Relaxed structures from a DFT study of Si on Se's site in free-standing monolayer InSe

They can include metastable forms and reference structures, such as a clean host or a free molecule. Learned potentials proposed many of the starting structures, and made any amorphous part.

A slab (In72Se71Si, charge +2), relaxed in HSE06:
144
Lattice="24.2335 0 0 -12.1167 20.9868 0 0 0 21" pbc="T T F"
Se -0.27 2.364 7.26
Se -2.131 6.001 7.38
Se 2.063 6.158 7.42
Se 20.018 2.25 7.591
Se -0.023 9.477 7.617
Se 18.108 5.843 7.706
Se -4.099 9.429 7.706
Se 4.088 9.391 7.719
Se 16.061 2.31 7.777
In 1.763 3.706 7.843
Se 6.132 5.775 7.822
Se 14.101 5.831 7.808
Se 8.106 9.347 7.837
Se 16.124 9.368 7.802
Se -2.062 12.928 7.786
Se 2.025 12.896 7.776
Se 6.093 12.882 7.841
Se 12.053 2.325 7.876
Se 10.1 5.815 7.88
Se 12.116 9.347 7.852
Se -6.105 12.913 7.856
Se 10.12 12.871 7.896
Se 14.126 12.881 7.905
Se -4.11 16.417 7.935
Se -0.038 16.379 7.861
Se 4.046 16.358 7.859
Se 8.138 16.398 7.944
Se 1.971 19.826 7.859
Se 6.051 19.812 7.858
Se 7.983 2.331 7.986
Se -8.14 16.441 8.048
Se 12.133 16.396 8.02
Se -2.113 19.867 7.968
Se 10.204 19.924 8.092
Se -6.193 19.961 8.127
Se -10.145 19.964 8.184
In 21.94 3.703 8.648
In -0.147 7.112 8.725
In 18.099 3.5 8.948
In 20.143 7.063 8.871
In 16.128 7.019 9.025
In 4.136 7.074 8.954
In 2.021 10.538 8.952
In 18.14 10.544 9.048
In -2.057 10.564 8.957
In 16.123 0.004 9.081
In 20.14 0.057 9.097
In -0.015 0.425 9.141
In 14.098 3.509 9.081
In 8.125 7.043 9.112
In 12.129 7.013 9.105
In 6.082 10.54 9.062
In 10.118 10.52 9.119
In 14.132 10.515 9.11
In -4.068 14.037 9.115
In -0.011 14.023 9.06
In 4.041 14.016 9.083
In 8.095 14.027 9.146
In 2.007 17.499 9.117
In 6.049 17.503 9.149
In 12.095 0.005 9.153
Se 3.656 2.647 9.235
In 10.089 3.502 9.167
In -8.099 14.027 9.183
In 12.12 14.005 9.199
In -2.039 17.51 9.176
In 8.052 0.036 9.315
In -6.079 17.54 9.28
In 10.114 17.53 9.28
In 6.279 3.706 9.415
In 14.081 17.533 9.356
In -8.16 20.824 9.626
Si 0.05 1.833 11.364
In 22.174 3.42 11.419
In -0.016 6.901 11.509
In 2.285 3.1 11.662
In -3.992 6.933 11.679
In 4.111 6.952 11.747
In 2.022 10.448 11.748
In 18.185 3.484 11.752
In 16.177 6.987 11.825
In -6.032 10.448 11.847
In -1.995 10.433 11.755
In 14.168 3.5 11.882
In 8.109 7.006 11.923
In 12.151 6.996 11.906
In 6.054 10.464 11.864
In 10.113 10.481 11.919
In 14.157 10.467 11.913
In -4.008 13.934 11.915
In 8.062 13.947 11.946
In 0.012 13.952 11.86
In 4.031 13.961 11.884
In 2.028 17.466 11.917
In 6.047 17.466 11.947
In 4.043 20.979 11.883
In 8.062 20.984 11.904
In 10.151 3.489 11.977
In 12.124 13.931 12.001
In 16.185 13.924 11.981
In -1.988 17.45 11.975
In 0.036 20.974 11.953
In -6.002 17.431 12.082
In 10.089 17.377 12.072
In -3.983 20.966 12.116
In 6.218 3.514 12.203
In 14.144 17.383 12.165
In -8.008 20.827 12.417
Se 2.023 5.547 12.582
Se -1.926 5.663 12.807
Se 0.031 9.142 12.904
In 12.17 20.831 12.913
Se 20.299 2.401 12.965
Se 18.248 5.81 12.994
Se -3.979 9.223 13.005
Se 3.998 9.241 13.033
Se 16.217 2.343 13.098
Se 14.185 5.829 13.131
Se 16.197 9.289 13.121
Se -1.976 12.715 13.095
Se 2.014 12.729 13.083
Se 12.183 2.331 13.192
Se 10.121 5.844 13.178
Se 6.046 5.921 13.224
Se 8.069 9.331 13.154
Se 12.132 9.315 13.171
Se -6.008 12.742 13.173
Se 6.025 12.768 13.153
Se 10.079 12.787 13.214
Se 14.157 12.77 13.225
Se -3.971 16.23 13.246
Se 0.036 16.255 13.174
Se 4.03 16.278 13.173
Se 8.023 16.259 13.246
Se 2.06 19.801 13.176
Se 6.06 19.826 13.167
Se 4.115 2.318 13.346
Se -8.024 16.23 13.311
Se 12.096 16.231 13.348
Se -1.939 19.776 13.261
Se 8.209 2.316 13.383
Se 9.922 19.7 13.404
Se -5.908 19.711 13.468
Se -9.968 19.582 13.74

A slab (In72Se71Si, charge +1, net moment 1 μB), relaxed in HSE06:
144
Lattice="24.2335 0 0 -12.1167 20.9868 0 0 0 21" pbc="T T F"
In 2.041 3.529 7.164
Se -0.336 2.349 7.304
Se -2.138 6.017 7.479
Se 2.052 6.161 7.515
Se 20 2.256 7.703
Se -0.031 9.471 7.738
Se 18.103 5.847 7.831
Se -4.104 9.433 7.833
Se 4.096 9.403 7.832
Se 16.049 2.314 7.904
Se 14.094 5.832 7.94
Se 16.119 9.37 7.932
Se -2.067 12.928 7.915
Se 2.02 12.9 7.899
Se 12.04 2.328 8.012
Se 6.121 5.753 7.951
Se 10.089 5.812 8.015
Se 8.1 9.341 7.968
Se 12.111 9.346 7.983
Se -6.109 12.916 7.987
Se 6.092 12.885 7.967
Se 10.117 12.87 8.026
Se 14.123 12.881 8.034
Se -0.043 16.38 7.99
Se 4.039 16.358 7.984
Se 1.966 19.828 7.988
Se 6.04 19.809 7.972
Se 7.971 2.327 8.121
Se -4.114 16.418 8.069
Se 8.131 16.393 8.062
Se 12.135 16.397 8.14
Se -2.112 19.865 8.101
Se -8.142 16.445 8.176
Se 10.202 19.911 8.183
Se -6.185 19.96 8.248
Se -10.133 19.978 8.287
In 22.009 3.681 8.696
In -0.091 7.051 8.803
In 4.069 7.038 9.017
In -4.071 7.052 8.984
In 18.106 3.498 9.066
In 2.017 10.522 9.054
In -2.046 10.552 9.076
In 16.124 0.008 9.201
In 20.153 0.059 9.183
In -0.013 0.496 9.171
In 14.09 3.508 9.211
In 8.089 7.024 9.236
In 12.117 7.01 9.235
In 16.129 7.016 9.151
In 6.069 10.534 9.183
In 10.106 10.514 9.245
In 14.128 10.515 9.239
In 18.142 10.543 9.174
In -4.068 14.038 9.244
In -0.014 14.019 9.184
In 4.037 14.013 9.205
In 2.004 17.501 9.242
In 12.091 0.008 9.285
Se 3.648 2.629 9.259
In 10.061 3.499 9.301
In -8.102 14.036 9.309
In 8.09 14.03 9.27
In 12.117 14.015 9.321
In -2.043 17.51 9.307
In 6.048 17.505 9.265
In 8.045 0.037 9.444
In 10.111 17.546 9.385
In -6.086 17.556 9.408
In 6.187 3.65 9.527
In 14.077 17.572 9.466
In -8.154 20.914 9.711
Si 0.064 1.856 11.421
In 22.182 3.435 11.476
In 2.316 3.109 11.63
In -0.002 6.881 11.589
In -3.976 6.926 11.789
In 4.1 6.948 11.815
In 18.194 3.484 11.867
In 16.18 6.985 11.949
In -1.989 10.425 11.872
In 2.021 10.438 11.851
In 20.193 0.002 11.99
In 14.165 3.499 12.009
In 8.088 6.999 12.044
In 12.141 6.994 12.034
In -6.029 10.447 11.972
In 6.046 10.462 11.982
In 10.104 10.48 12.044
In 14.154 10.468 12.04
In -4.008 13.934 12.042
In 0.011 13.949 11.983
In 4.028 13.959 12.004
In 2.027 17.468 12.042
In 4.049 20.982 12.002
In 10.134 3.486 12.109
In 12.121 13.939 12.121
In 16.183 13.931 12.105
In 8.058 13.952 12.069
In -1.991 17.452 12.104
In 6.048 17.471 12.063
In 0.033 20.976 12.083
In -6.006 17.446 12.207
In 10.089 17.387 12.175
In -3.994 20.973 12.245
In 6.199 3.512 12.31
In 14.142 17.403 12.272
In -8.012 20.841 12.496
Se 2.031 5.524 12.663
Se -1.918 5.657 12.909
Se 0.034 9.128 13.006
In 12.187 20.853 12.953
Se 20.317 2.404 13.051
Se 18.253 5.811 13.109
Se -3.978 9.219 13.122
Se 3.994 9.232 13.137
Se 16.22 2.345 13.218
Se 16.195 9.289 13.245
Se -1.977 12.712 13.218
Se 2.013 12.722 13.197
Se 12.178 2.334 13.32
Se 10.111 5.846 13.302
Se 14.183 5.831 13.255
Se 6.026 5.926 13.333
Se 8.063 9.331 13.275
Se 12.127 9.316 13.296
Se -6.012 12.743 13.297
Se 6.023 12.77 13.275
Se 10.077 12.79 13.335
Se 14.154 12.773 13.347
Se 0.035 16.254 13.298
Se 4.032 16.28 13.292
Se 2.063 19.804 13.299
Se 6.072 19.834 13.274
Se 4.08 2.33 13.425
Se -8.031 16.237 13.427
Se -3.976 16.233 13.371
Se 8.026 16.267 13.363
Se -1.942 19.778 13.388
Se 8.195 2.319 13.513
Se 12.095 16.24 13.459
Se 9.941 19.715 13.488
Se -5.92 19.721 13.591
Se -9.972 19.595 13.836

A slab (In72Se71Si, charge +1, net moment 1 μB), relaxed in HSE06:
144
Lattice="24.2335 0 0 -12.1167 20.9868 0 0 0 21" pbc="T T F"
Se 0.078 2.488 7.478
Se 2.091 6.014 7.464
Se 4.162 2.26 7.641
Se -2.053 5.983 7.621
Se 6.1 5.838 7.735
Se -4.072 9.391 7.747
Se 0.005 9.432 7.685
Se 4.086 9.409 7.735
Se 8.131 2.313 7.785
Se 12.136 2.321 7.824
Se 16.15 2.314 7.835
Se 10.121 5.828 7.799
Se 14.133 5.823 7.819
Se 18.145 5.826 7.769
Se 12.123 9.342 7.834
Se 16.141 9.347 7.821
Se 8.105 9.356 7.802
Se -6.088 12.874 7.845
Se -2.031 12.878 7.797
Se 2.041 12.888 7.793
Se 6.098 12.887 7.841
Se 0.009 16.35 7.839
Se -2.01 19.817 7.837
Se 20.13 2.255 7.852
Se 10.117 12.862 7.884
Se 14.123 12.858 7.885
Se -4.06 16.348 7.858
Se -8.135 16.388 7.938
Se 4.075 16.357 7.875
Se -6.072 19.815 7.874
Se 2.043 19.823 7.86
Se 6.104 19.828 7.932
Se 8.145 16.402 7.971
Se 12.115 16.373 7.98
Se -10.194 19.916 8.077
Se 10.215 19.929 8.121
In -1.997 3.593 8.634
In 2.184 3.683 8.67
In 0.073 7.063 8.826
In 4.063 7.048 8.92
In 6.093 3.497 8.974
In 8.097 7.007 9.027
In 20.151 7.059 8.97
In -2.025 10.526 8.998
In 2.041 10.535 8.988
In 8.093 0.005 9.081
In 12.123 -0.001 9.093
In 16.159 0.004 9.131
In 4.067 0.055 9.119
In 10.117 3.5 9.063
In 14.134 3.498 9.086
In 18.133 3.528 9.072
In 12.119 7.001 9.073
In 16.142 7.008 9.058
In -6.075 10.525 9.064
In 6.088 10.53 9.05
In 10.107 10.503 9.096
In 14.132 10.503 9.102
In -8.093 14.019 9.138
In -4.045 14.01 9.092
In 0.005 14.009 9.065
In 4.055 14.01 9.096
In 8.101 14.017 9.144
In -6.059 17.5 9.15
In -2.018 17.494 9.101
In 2.027 17.493 9.114
In 0.036 0.43 9.153
In 12.12 14.001 9.174
In 6.065 17.496 9.185
In 8.083 20.968 9.243
In -10.123 17.53 9.256
In 10.144 17.532 9.283
Si 0.058 1.823 11.415
In 2.138 3.474 11.45
In 22.161 3.365 11.59
In 0.041 6.953 11.619
In 4.01 6.947 11.725
In 6.068 3.485 11.778
In 8.074 6.983 11.826
In 20.177 6.973 11.764
In -2.012 10.463 11.796
In 2.015 10.462 11.787
In 6.044 10.453 11.848
In 4.043 0.003 11.926
In 10.095 3.493 11.863
In 14.128 3.492 11.887
In 18.133 3.504 11.869
In 12.112 6.984 11.874
In 16.151 6.988 11.86
In -6.042 10.462 11.865
In 10.092 10.462 11.896
In 14.14 10.467 11.902
In 8.054 13.926 11.941
In 16.176 13.944 11.937
In -4.027 13.969 11.892
In -0.001 13.968 11.864
In 4.025 13.957 11.896
In -6.047 17.469 11.947
In -2.019 17.475 11.901
In 2.008 17.469 11.914
In -4.034 20.982 11.882
In -0.01 20.979 11.894
In 4.015 20.975 11.93
In 12.116 13.931 11.975
In 14.142 17.377 12.048
In 6.03 17.453 11.983
In 8.046 20.929 12.042
In 10.082 17.363 12.077
Se -1.964 5.683 12.809
Se 1.969 5.686 12.889
In 12.049 20.814 12.924
Se 3.971 2.398 13.016
Se 6.016 5.814 13.019
Se 0.001 9.217 12.983
Se 4.003 9.247 13.035
Se 8.053 2.343 13.102
Se 12.106 2.331 13.137
Se 20.242 2.375 13.074
Se 10.079 5.824 13.111
Se 14.142 5.826 13.128
Se 18.203 5.834 13.096
Se -4 9.264 13.07
Se 8.055 9.291 13.116
Se 12.116 9.302 13.147
Se 16.177 9.303 13.131
Se -2.005 12.764 13.104
Se 2 12.758 13.105
Se -0.009 16.287 13.148
Se -2.028 19.814 13.149
Se 16.155 2.336 13.161
Se -6.025 12.772 13.154
Se 6.021 12.756 13.156
Se 10.08 12.771 13.196
Se 14.156 12.778 13.195
Se -8.028 16.256 13.235
Se -4.02 16.293 13.17
Se 4.001 16.275 13.189
Se -6.051 19.827 13.169
Se 1.996 19.807 13.168
Se 6 19.796 13.246
Se 8.019 16.233 13.252
Se 12.122 16.236 13.312
Se -9.926 19.674 13.414
Se 9.872 19.612 13.536

A slab (In72Se71Si), relaxed in HSE06:
144
Lattice="24.2335 0 0 -12.1167 20.9868 0 0 0 21" pbc="T T F"
Se 8.079 2.329 7.826
Se 12.117 2.328 7.817
Se 16.155 2.329 7.827
Se 6.055 5.828 7.832
Se 10.097 5.829 7.814
Se 14.137 5.829 7.815
Se 18.179 5.828 7.833
Se -4.037 9.329 7.827
Se 4.037 9.33 7.826
Se 8.077 9.327 7.814
Se 12.117 9.327 7.809
Se 16.157 9.327 7.814
Se -6.055 12.827 7.817
Se -2.018 12.823 7.83
Se 2.018 12.823 7.83
Se 6.055 12.827 7.817
Se 10.097 12.827 7.814
Se 14.137 12.827 7.814
Se -8.075 16.323 7.826
Se -4.04 16.325 7.83
Se 0 16.323 7.827
Se 4.04 16.326 7.83
Se 8.075 16.324 7.827
Se 12.117 16.327 7.832
Se -2.021 19.821 7.83
Se 2.022 19.821 7.83
Se 4.039 2.329 7.857
Se 20.196 2.33 7.861
Se -2.017 5.829 7.86
Se 2.016 5.831 7.858
Se 0 9.316 7.853
Se -10.095 19.823 7.859
Se -6.068 19.826 7.852
Se 6.068 19.827 7.854
Se 10.096 19.823 7.859
Se 0 2.332 7.997
In 4.034 0.003 9.118
In 8.08 0.002 9.089
In 12.117 0.001 9.079
In 16.153 0.003 9.09
In 20.199 0.003 9.119
In 6.067 3.497 9.089
In 10.101 3.499 9.071
In 14.133 3.499 9.072
In 18.167 3.498 9.089
In -4.043 7.003 9.09
In 0 6.99 9.119
In 4.043 7.003 9.088
In 8.081 6.997 9.071
In 12.117 6.997 9.065
In 16.153 6.997 9.072
In -6.061 10.496 9.071
In -2.023 10.494 9.089
In 2.023 10.494 9.089
In 6.061 10.496 9.071
In 10.098 10.493 9.064
In 14.135 10.493 9.065
In -8.077 13.988 9.071
In -4.039 13.991 9.079
In 0 13.992 9.082
In 4.04 13.991 9.079
In 8.077 13.988 9.071
In 12.117 13.988 9.072
In -10.092 17.482 9.089
In -6.059 17.486 9.088
In -2.019 17.489 9.082
In 2.019 17.489 9.082
In 6.059 17.486 9.09
In 10.093 17.482 9.089
In 2.066 3.524 9.168
In 22.171 3.523 9.172
In 12.116 20.935 9.17
In 4.041 -0.001 11.919
In 8.087 0.002 11.888
In 12.117 0 11.879
In 16.147 0.002 11.889
In 20.195 0 11.92
In 6.107 3.506 11.886
In 10.112 3.501 11.869
In 14.122 3.501 11.87
In 18.127 3.506 11.886
In 0 6.996 11.919
In 4.07 7.033 11.885
In 8.089 7.002 11.87
In 12.117 6.999 11.864
In 16.144 7.002 11.871
In 20.163 7.034 11.887
In -2.025 10.5 11.888
In 2.025 10.5 11.888
In 6.068 10.504 11.869
In 10.1 10.492 11.863
In 14.133 10.492 11.863
In 18.166 10.504 11.869
In -4.039 13.991 11.878
In 0 13.994 11.881
In 4.039 13.991 11.879
In 8.073 13.978 11.869
In 12.117 13.978 11.87
In 16.161 13.978 11.869
In 10.08 17.444 11.886
In 14.154 17.442 11.886
In -6.055 17.48 11.887
In -2.017 17.488 11.881
In 2.017 17.488 11.881
In 6.056 17.481 11.888
In 2.137 3.565 12.005
In 22.097 3.565 12.01
In 12.118 20.852 12.008
Si 0.001 2.332 12.642
Se 8.114 2.332 13.143
Se 12.117 2.332 13.132
Se 16.12 2.333 13.144
Se 6.078 5.841 13.135
Se 10.104 5.833 13.123
Se 14.128 5.833 13.123
Se 18.155 5.841 13.137
Se 0 9.344 13.144
Se 8.084 9.332 13.123
Se 12.117 9.328 13.12
Se 16.149 9.333 13.123
Se -4.057 9.359 13.143
Se 4.058 9.358 13.143
Se -6.058 12.826 13.132
Se -2.019 12.833 13.137
Se 2.02 12.832 13.137
Se 6.058 12.825 13.132
Se 10.096 12.817 13.123
Se 14.138 12.818 13.123
Se -8.06 16.291 13.143
Se -4.032 16.32 13.137
Se 0 16.323 13.136
Se 4.033 16.319 13.137
Se 8.061 16.292 13.143
Se 12.117 16.301 13.136
Se -6.044 19.812 13.144
Se -2.013 19.817 13.137
Se 2.013 19.817 13.137
Se 6.044 19.813 13.144
Se 4.137 2.329 13.19
Se 20.096 2.329 13.191
Se -2.066 5.917 13.191
Se 2.066 5.915 13.19
Se -10.045 19.737 13.19
Se 10.046 19.738 13.191

A slab (In72Se71Si), relaxed in HSE06:
144
Lattice="24.2335 0 0 -12.1167 20.9868 0 0 0 21" pbc="T T F"
Se -2.068 5.992 7.507
Se 2.07 5.992 7.505
Se 0.001 2.519 7.63
Se 4.127 2.257 7.687
Se 20.107 2.257 7.685
Se -4.079 9.401 7.743
Se 0.001 9.414 7.702
Se 4.08 9.4 7.744
Se 8.109 2.313 7.801
Se 12.117 2.321 7.81
Se 16.126 2.313 7.801
Se 6.083 5.832 7.757
Se 10.109 5.829 7.796
Se 14.126 5.829 7.796
Se 18.151 5.831 7.756
Se 12.117 9.348 7.828
Se 8.099 9.355 7.804
Se 16.136 9.355 7.804
Se -6.096 12.886 7.844
Se -2.036 12.88 7.796
Se 2.037 12.881 7.795
Se 6.098 12.886 7.843
Se 0 16.348 7.836
Se -2.027 19.817 7.841
Se 2.028 19.818 7.842
Se 10.117 12.871 7.889
Se 14.117 12.871 7.889
Se -4.073 16.355 7.869
Se 4.074 16.354 7.869
Se -6.1 19.826 7.913
Se 6.101 19.826 7.911
Se -8.151 16.41 7.967
Se 8.152 16.41 7.967
Se 12.117 16.396 8.005
Se -10.251 19.97 8.195
Se 10.252 19.969 8.195
In 2.14 3.673 8.769
In 22.094 3.673 8.769
In 0.001 7.014 8.823
In -4.032 7.036 8.937
In 4.032 7.035 8.937
In 6.061 3.488 8.999
In 18.174 3.487 8.999
In 8.084 7.004 9.031
In 16.15 7.004 9.031
In -2.029 10.521 8.993
In 2.03 10.521 8.994
In 8.078 0.007 9.097
In 12.117 0 9.081
In 16.157 0.006 9.097
In 10.105 3.499 9.059
In 14.129 3.499 9.059
In 12.117 7 9.059
In -6.077 10.527 9.052
In 6.079 10.527 9.053
In 10.103 10.507 9.092
In 14.132 10.507 9.092
In -8.098 14.031 9.143
In -4.049 14.01 9.092
In 0.001 14.005 9.062
In 4.05 14.01 9.092
In 8.099 14.031 9.143
In -2.024 17.494 9.103
In 2.025 17.494 9.102
In 4.042 0.069 9.183
In 20.192 0.069 9.181
In 12.118 14.021 9.181
In -6.068 17.508 9.173
In 6.069 17.508 9.173
In -10.135 17.566 9.297
In 10.136 17.565 9.298
In 0 0.523 9.364
In 2.123 3.416 11.546
In 22.112 3.413 11.546
In 0.001 6.905 11.633
Si 0.002 1.899 11.654
In -3.991 6.934 11.74
In 3.991 6.933 11.74
In 6.067 3.475 11.804
In 18.169 3.476 11.803
In 8.07 6.981 11.828
In 16.165 6.981 11.828
In 18.197 10.45 11.85
In -2.011 10.451 11.79
In 2.012 10.452 11.79
In 6.038 10.45 11.85
In 10.101 3.492 11.857
In 14.133 3.492 11.857
In 12.117 6.982 11.859
In 10.09 10.463 11.891
In 14.144 10.463 11.891
In 8.052 13.936 11.939
In 16.183 13.936 11.939
In -4.024 13.961 11.891
In 0.001 13.963 11.861
In 4.025 13.96 11.891
In -2.013 17.472 11.902
In 2.014 17.472 11.902
In -4.026 20.979 11.897
In 0 20.979 11.881
In 4.028 20.979 11.897
In 4.052 0.003 11.993
In 20.182 0.003 11.991
In 12.118 13.939 11.981
In -6.04 17.465 11.969
In 6.042 17.466 11.969
In 10.083 17.374 12.086
In 14.152 17.373 12.085
Se -1.966 5.696 12.913
Se 1.967 5.696 12.916
Se 6.021 5.818 13.029
Se 18.213 5.817 13.029
Se -4.004 9.249 13.043
Se 0.001 9.209 12.97
Se 4.005 9.249 13.042
In 12.118 20.824 13.026
Se 8.076 2.342 13.112
Se 12.117 2.331 13.122
Se 16.16 2.342 13.111
Se 4.021 2.392 13.092
Se 20.214 2.392 13.092
Se 10.086 5.825 13.103
Se 14.149 5.825 13.103
Se 8.057 9.293 13.113
Se 12.118 9.3 13.135
Se 16.178 9.293 13.113
Se -6.02 12.758 13.15
Se -2.002 12.758 13.101
Se 2.003 12.759 13.101
Se 0.001 16.285 13.142
Se -2.008 19.81 13.149
Se 2.01 19.81 13.148
Se 6.021 12.758 13.15
Se 10.078 12.771 13.191
Se 14.157 12.77 13.192
Se -4.006 16.282 13.176
Se 4.008 16.282 13.175
Se -6.019 19.813 13.202
Se 6.021 19.813 13.203
Se -8.013 16.233 13.254
Se 8.014 16.234 13.253
Se 12.117 16.231 13.332
Se -9.875 19.629 13.495
Se 9.876 19.63 13.493

A slab (In72Se71Si, charge -1, net moment 1 μB), relaxed in HSE06:
144
Lattice="24.2335 0 0 -12.1167 20.9868 0 0 0 21" pbc="T T F"
Se 8.075 2.329 7.818
Se 12.117 2.328 7.805
Se 16.159 2.329 7.819
Se 6.048 5.824 7.826
Se 10.095 5.829 7.804
Se 14.139 5.829 7.804
Se 18.185 5.824 7.826
Se -4.035 9.326 7.819
Se 0 9.31 7.849
Se 4.035 9.326 7.818
Se 8.076 9.326 7.804
Se 12.117 9.327 7.798
Se 16.158 9.326 7.804
Se -6.055 12.827 7.806
Se -2.018 12.822 7.82
Se 2.018 12.822 7.82
Se 6.055 12.827 7.806
Se 10.098 12.828 7.804
Se 14.136 12.828 7.804
Se -8.077 16.327 7.819
Se -4.041 16.326 7.82
Se 0 16.323 7.818
Se 4.041 16.326 7.82
Se 8.077 16.327 7.819
Se 12.117 16.334 7.826
Se -6.074 19.83 7.849
Se -2.023 19.821 7.82
Se 2.023 19.821 7.82
Se 6.074 19.83 7.849
Se 4.018 2.333 7.866
Se 20.216 2.333 7.867
Se -2.01 5.81 7.867
Se 2.01 5.811 7.866
Se -10.109 19.838 7.866
Se 10.109 19.838 7.866
Se 0 2.332 8.046
In 4.019 0.011 9.126
In 8.073 0.003 9.08
In 12.117 0.001 9.067
In 16.161 0.003 9.081
In 20.214 0.011 9.127
In 6.046 3.487 9.085
In 10.095 3.495 9.059
In 14.138 3.495 9.059
In 18.188 3.487 9.085
In -4.023 6.99 9.085
In 0 6.973 9.127
In 4.024 6.99 9.085
In 8.07 6.991 9.061
In 12.117 6.994 9.052
In 16.163 6.991 9.061
In -6.055 10.493 9.059
In -2.019 10.487 9.081
In 2.019 10.487 9.081
In 6.055 10.493 9.059
In 10.096 10.494 9.052
In 14.137 10.494 9.052
In -8.077 13.994 9.059
In -4.039 13.991 9.067
In 0 13.99 9.071
In 4.039 13.991 9.067
In 8.077 13.994 9.059
In 12.117 14 9.061
In -10.095 17.505 9.085
In -6.063 17.492 9.081
In -2.021 17.49 9.071
In 2.021 17.49 9.071
In 6.063 17.492 9.081
In 10.095 17.505 9.085
In 2.056 3.519 9.263
In 22.178 3.519 9.264
In 12.117 20.945 9.263
In 4.026 0.008 11.932
In 8.081 0.003 11.879
In 12.117 0 11.866
In 16.152 0.003 11.879
In 20.207 0.007 11.932
In 6.075 3.493 11.881
In 10.106 3.497 11.856
In 14.128 3.497 11.857
In 18.158 3.493 11.881
In -4.043 7.013 11.881
In 0 6.981 11.932
In 4.043 7.013 11.881
In 8.078 6.996 11.858
In 12.117 6.997 11.85
In 16.156 6.996 11.859
In -6.062 10.501 11.857
In -2.023 10.495 11.879
In 2.023 10.495 11.879
In 6.062 10.501 11.856
In 10.098 10.493 11.85
In 14.135 10.493 11.85
In -8.073 13.984 11.857
In -4.039 13.991 11.866
In 0 13.992 11.87
In 4.039 13.991 11.866
In 8.073 13.984 11.857
In 12.117 13.991 11.859
In -10.084 17.477 11.881
In -6.059 17.485 11.879
In -2.019 17.489 11.87
In 2.019 17.489 11.87
In 6.059 17.485 11.879
In 10.084 17.477 11.881
In 0 0.016 12.091
In -2.006 3.49 12.092
In 2.006 3.49 12.091
Se 8.114 2.334 13.129
Se 12.117 2.332 13.117
Se 16.12 2.334 13.129
Se 6.075 5.839 13.123
Se 10.104 5.833 13.107
Se 14.129 5.833 13.108
Se 18.159 5.839 13.123
Se 8.084 9.332 13.108
Se 12.117 9.327 13.104
Se 16.15 9.332 13.108
Se -4.059 9.357 13.129
Se 0 9.354 13.137
Se 4.059 9.357 13.129
Se -6.059 12.825 13.118
Se -2.02 12.835 13.124
Se 2.02 12.835 13.124
Se 6.059 12.825 13.117
Se 10.097 12.818 13.108
Se 14.137 12.818 13.108
Se -8.062 16.291 13.129
Se -4.031 16.318 13.124
Se 0 16.323 13.123
Se 4.031 16.317 13.124
Se 8.062 16.29 13.129
Se 12.117 16.305 13.123
Se -6.035 19.807 13.136
Se -2.011 19.817 13.124
Se 2.011 19.817 13.124
Se 6.035 19.807 13.137
Si 0.001 2.332 13.153
Se 4.143 2.323 13.202
Se 20.091 2.323 13.202
Se -2.063 5.924 13.202
Se 2.064 5.924 13.202
Se -10.037 19.736 13.202
Se 10.038 19.736 13.202
